Relaxed structures: TaPt9Ga2

One point defect at a time was put into TaPt9Ga2: Ga vacancy; Pt vacancy (site 1 of 4); N interstitial. The perfect cell has 24 atoms. Its lattice was held, and the atoms relaxed.

A neutral Ga vacancy in TaPt9Ga2 (P4/mmm), 24-atom cell, relaxed in r2SCAN:
{"group": "I4mm", "cell": {"a": 5.571, "c": 23.506}, "sites": [["Ga", "2a", 0, 0, 0.3257], ["Ga", "2a", 0, 0, 0.6707], ["Ga", "2a", 0, 0, 0.825], ["Pt", "4b", 0, 0.5, 0.0006], ["Pt", "4b", 0, 0.5, 0.1668], ["Pt", "4b", 0, 0.5, 0.3337], ["Pt", "8c", 0.2481, 0.2481, 0.2481], ["Pt", "8c", 0.2493, 0.2493, 0.0842], ["Pt", "8c", 0.2499, 0.2499, 0.9181], ["Ta", "2a", 0, 0, 0.0023], ["Ta", "2a", 0, 0, 0.5018]]}

A neutral Ga vacancy in TaPt9Ga2 (P4/mmm), 24-atom cell, relaxed in PBEsol:
{"group": "I4mm", "cell": {"a": 5.543, "c": 23.413}, "sites": [["Ga", "2a", 0, 0, 0.3265], ["Ga", "2a", 0, 0, 0.6705], ["Ga", "2a", 0, 0, 0.8255], ["Pt", "4b", 0, 0.5, 0.0006], ["Pt", "4b", 0, 0.5, 0.1669], ["Pt", "4b", 0, 0.5, 0.3335], ["Pt", "8c", 0.2478, 0.2478, 0.248], ["Pt", "8c", 0.2491, 0.2491, 0.0843], ["Pt", "8c", 0.2498, 0.2498, 0.9179], ["Ta", "2a", 0, 0, 0.0022], ["Ta", "2a", 0, 0, 0.5018]]}

A neutral Pt vacancy (site 1 of 4) in TaPt9Ga2 (P4/mmm), 24-atom cell, relaxed in r2SCAN:
{"group": "I4/mmm", "cell": {"a": 5.571, "c": 23.506}, "sites": [["Ga", "8g", 0, 0.5, 0.1709], ["Pt", "2b", 0, 0, 0.5], ["Pt", "4e", 0, 0, 0.1644], ["Pt", "4e", 0, 0, 0.3344], ["Pt", "8f", 0.25, 0.25, 0.25], ["Pt", "16m", 0.2454, 0.2454, 0.0794], ["Ta", "4c", 0, 0.5, 0]]}

A neutral Pt vacancy (site 1 of 4) in TaPt9Ga2 (P4/mmm), 24-atom cell, relaxed in PBEsol:
{"group": "I4/mmm", "cell": {"a": 5.543, "c": 23.413}, "sites": [["Ga", "8g", 0, 0.5, 0.1703], ["Pt", "2b", 0, 0, 0.5], ["Pt", "4e", 0, 0, 0.1646], ["Pt", "4e", 0, 0, 0.3343], ["Pt", "8f", 0.25, 0.25, 0.25], ["Pt", "16m", 0.2457, 0.2457, 0.0797], ["Ta", "4c", 0, 0.5, 0]]}

A neutral N interstitial in TaPt9Ga2 (P4/mmm), 24-atom cell, relaxed in r2SCAN:
{"group": "I4mm", "cell": {"a": 5.571, "c": 23.506}, "sites": [["Ga", "2a", 0, 0, 0.1789], ["Ga", "2a", 0, 0, 0.3286], ["Ga", "2a", 0, 0, 0.674], ["Ga", "2a", 0, 0, 0.8299], ["N", "2a", 0, 0, 0.0855], ["Pt", "4b", 0, 0.5, 0.1663], ["Pt", "4b", 0, 0.5, 0.3337], ["Pt", "4b", 0, 0.5, 0.4976], ["Pt", "8c", 0.2351, 0.2351, 0.5824], ["Pt", "8c", 0.2487, 0.2487, 0.7508], ["Pt", "8c", 0.2499, 0.2499, 0.9164], ["Ta", "2a", 0, 0, 0.4968], ["Ta", "2a", 0, 0, 0.9979]]}

A neutral N interstitial in TaPt9Ga2 (P4/mmm), 24-atom cell, relaxed in PBEsol:
{"group": "I4mm", "cell": {"a": 5.543, "c": 23.413}, "sites": [["Ga", "2a", 0, 0, 0.1786], ["Ga", "2a", 0, 0, 0.3289], ["Ga", "2a", 0, 0, 0.6736], ["Ga", "2a", 0, 0, 0.8303], ["N", "2a", 0, 0, 0.0856], ["Pt", "4b", 0, 0.5, 0.1664], ["Pt", "4b", 0, 0.5, 0.3336], ["Pt", "4b", 0, 0.5, 0.4976], ["Pt", "8c", 0.2357, 0.2357, 0.5825], ["Pt", "8c", 0.2486, 0.2486, 0.7509], ["Pt", "8c", 0.2499, 0.2499, 0.9162], ["Ta", "2a", 0, 0, 0.497], ["Ta", "2a", 0, 0, 0.9978]]}
